Relaxed point defects in Zr3Al3C5 (P63/mmc)

Each is one defect in a periodic cell, named by the atoms that it adds and removes. Nearby atoms may have rearranged, and its site needn't be the most stable one. Unless it was free, the lattice is the bulk crystal's, which may come from another functional.

One interstitial C atom (Al24C41Zr24), relaxed in r2SCAN with the lattice free:
89
Lattice="-3.3515 -5.8097 0.0269 -6.7076 0.0027 0.0268 0.1113 0.0643 -27.8598" pbc="T T T"
Zr -4.953 -2.856 -27.821
Zr -1.6 -2.86 -27.829
Zr -3.278 0.05 -27.829
Zr 0.078 0.048 -27.842
C -1.592 -0.919 -26.451
C -6.626 -3.82 -26.42
C -3.267 -3.824 -26.438
C -4.951 -0.915 -26.433
Zr -8.291 -4.789 -25.153
Zr -4.948 -4.784 -25.19
Zr -6.615 -1.884 -25.169
Zr -3.272 -1.88 -25.203
C -4.938 -2.846 -23.653
C -6.614 -5.75 -23.641
C -9.962 -5.752 -23.526
C -8.286 -2.847 -23.54
Al -6.574 -3.833 -22.903
Al -3.289 -3.795 -22.933
Al -4.9 -0.929 -22.917
Al -1.613 -0.89 -22.947
Al -9.953 -5.745 -21.029
Al -8.277 -2.841 -21.044
C -6.6 -3.809 -20.903
C -3.246 -3.811 -20.924
C -4.925 -0.905 -20.917
C -1.57 -0.906 -20.938
Al -6.598 -5.747 -20.777
Al -4.922 -2.841 -20.79
Al -6.625 -3.785 -18.895
Al -3.206 -3.826 -18.926
Al -4.952 -0.88 -18.91
Al -1.529 -0.919 -18.94
C -6.588 -5.742 -18.257
C -4.911 -2.836 -18.271
C -8.269 -2.831 -18.158
C -9.945 -5.736 -18.147
Zr -4.904 -4.771 -16.654
Zr -3.228 -1.866 -16.672
Zr -8.268 -4.762 -16.622
Zr -6.596 -1.861 -16.638
C -6.578 -3.798 -15.387
C -3.232 -3.797 -15.408
C -4.898 -0.889 -15.394
C -1.554 -0.89 -15.417
Zr -9.918 -5.721 -13.978
Zr -6.579 -5.733 -14.01
Zr -8.261 -2.826 -13.988
Zr -4.886 -2.82 -14.011
C -8.264 -4.757 -12.598
C -4.883 -4.753 -12.635
C -3.226 -1.868 -12.623
C -6.558 -1.842 -12.64
Zr -6.536 -3.757 -11.405
Zr -3.199 -3.78 -11.35
Zr -1.495 -0.874 -11.429
Zr -4.893 -0.884 -11.306
C -6.411 -5.629 -10.173
C -3.326 -5.783 -9.744
C -4.996 -2.889 -9.745
C -1.655 -2.889 -9.698
C -3.702 -0.199 -9.081
Al -4.908 -4.766 -8.981
Al -6.7 -1.927 -8.945
Al -8.571 -4.73 -8.807
Al -3.355 -2.15 -8.833
Al -3.47 -0.063 -7.056
C -5.114 -4.887 -6.939
C -6.738 -1.949 -6.886
C -8.475 -4.837 -6.797
C -3.4 -2.013 -6.823
Al -5.089 -2.949 -6.706
Al -1.7 -2.916 -6.673
Al -0.072 -0.023 -6.733
Al -5.142 -4.903 -4.87
Al -8.408 -4.88 -4.818
Al -6.739 -1.949 -4.827
Al -3.403 -1.933 -4.844
C -0.068 -0.017 -4.252
C -5.081 -2.949 -4.224
C -1.708 -2.921 -4.217
C -3.412 -0.029 -4.12
Zr -6.751 -3.898 -2.572
Zr -3.402 -3.899 -2.61
Zr -5.066 -0.985 -2.583
Zr -1.725 -0.989 -2.596
C -3.394 -1.959 -1.358
C -8.426 -4.859 -1.331
C -5.066 -4.859 -1.341
C -6.746 -1.954 -1.337
